Relaxed structures from a DFT study of one H2O molecule in amorphous Si4O5N2

They can include metastable forms, forms that only their symmetry keeps from distorting, and reference structures, such as a clean host or a free molecule. Many lattices were held, and may come from another functional. Learned potentials proposed many of the starting structures, and made any amorphous part.

A cell of the film with one added H2O (2 H, 20 N, 51 O and 40 Si atoms), relaxed in r2SCAN+rVV10:
113
Lattice="11.4349 -0.0912 0.0639 -0.0918 11.4043 0.1485 0.0654 0.1486 11.1513" pbc="T T T"
Si 4.618 2.619 0.344
O 7.39 5.52 0.253
Si 1.941 7.782 0.383
Si 1.435 10.521 0.357
O 6.179 3.082 0.544
O 0.406 7.334 0.562
Si 7.625 2.357 0.698
O 9.12 7.473 0.822
N 3.455 3.814 0.873
N 2.919 6.521 1.001
N 7.147 0.736 1.054
O 10.964 2.27 1.052
N 2.4 9.316 1.072
N 9.692 11.225 1.131
N 4.262 1.188 1.248
O 10.167 5.168 1.227
O 7.629 9.546 1.19
O 0.925 0.084 1.341
Si 10.494 6.771 1.334
N 5.563 7.324 1.287
Si 10.992 0.789 1.746
Si 5.644 0.292 1.767
Si 8.154 10.955 1.8
O 8.428 3.081 1.912
Si 6.419 8.717 1.891
N 5.228 9.985 1.953
Si 4.138 6.84 2.183
Si 9.219 4.417 2.322
Si 3.579 9.636 2.361
Si 3.242 4.065 2.607
Si 3.339 1.223 2.734
O 8.069 5.456 2.825
O 10.796 7.126 2.916
O 1.784 1.585 3.016
O 1.667 4.382 2.977
N 4.285 5.38 3.118
O 3.681 8.148 3.059
O 7.252 8.114 3.188
O 3.161 10.986 3.206
O 10.778 0.936 3.344
O 3.829 2.718 3.331
O 5.73 0.779 3.353
O 10.328 4.054 3.45
O 7.957 11.056 3.473
Si 7.713 6.695 3.801
Si 0.392 4.256 3.993
Si 0.657 1.446 4.145
Si 7.019 0.51 4.326
Si 10.73 6.88 4.497
Si 5.169 5.242 4.595
O 7.714 1.963 4.699
O 6.413 6.285 4.698
O 0.539 2.889 4.87
O 5.848 3.797 4.905
N 9.063 6.673 4.871
N 0.303 5.628 5.012
O 1.024 0.326 5.216
O 11.359 8.099 5.368
Si 7.119 3.134 5.659
O 4.147 5.596 5.801
O 3.931 9.378 5.858
N 6.264 11.327 5.973
O 8.172 4.314 6.067
H 3.002 9.544 6.07
Si 8.672 5.832 6.292
H 4.202 8.693 6.485
Si 0.402 5.603 6.707
Si 0.674 11.18 6.836
Si 0.34 8.39 6.871
O 1.299 9.679 6.917
O 6.638 2.39 7.028
Si 5.772 1.007 7.13
O 10.197 5.766 7.13
Si 6.604 10.174 7.246
O 10.531 11.053 7.247
O 8.196 9.959 7.274
Si 4.397 5.604 7.4
O 4.259 1.546 7.483
O 0.927 4.338 7.521
N 8.165 6.911 7.472
N 1.061 6.969 7.494
O 6.028 8.666 7.516
O 1.515 0.628 7.779
O 5.897 5.977 7.792
O 3.995 4.144 7.928
N 10.397 8.492 7.906
O 3.58 6.84 8.038
Si 9.592 9.986 8.03
Si 6.714 7.327 8.212
Si 9.658 6.99 8.317
O 6.059 11.251 8.383
Si 3.781 2.679 8.567
Si 2.171 6.864 8.818
Si 1.228 4.07 9.125
N 2.153 2.653 9.165
Si 1.375 1.146 9.294
O 9.321 10.393 9.591
N 2.117 5.397 9.775
N 9.764 6.348 9.778
N 11.162 1.063 9.934
O 4.671 2.505 9.898
O 11.226 3.73 9.896
N 6.997 7.497 9.899
O 2.185 8.072 9.894
O 2.304 0.176 10.224
O 4.82 5.724 10.48
O 8.847 2.539 10.65
Si 10.491 2.505 10.647
Si 8.491 6.779 10.702
Si 10.354 10.982 10.682
O 0.176 10.034 10.762
Si 3.307 5.379 11.063
Si 6.105 6.552 11.05
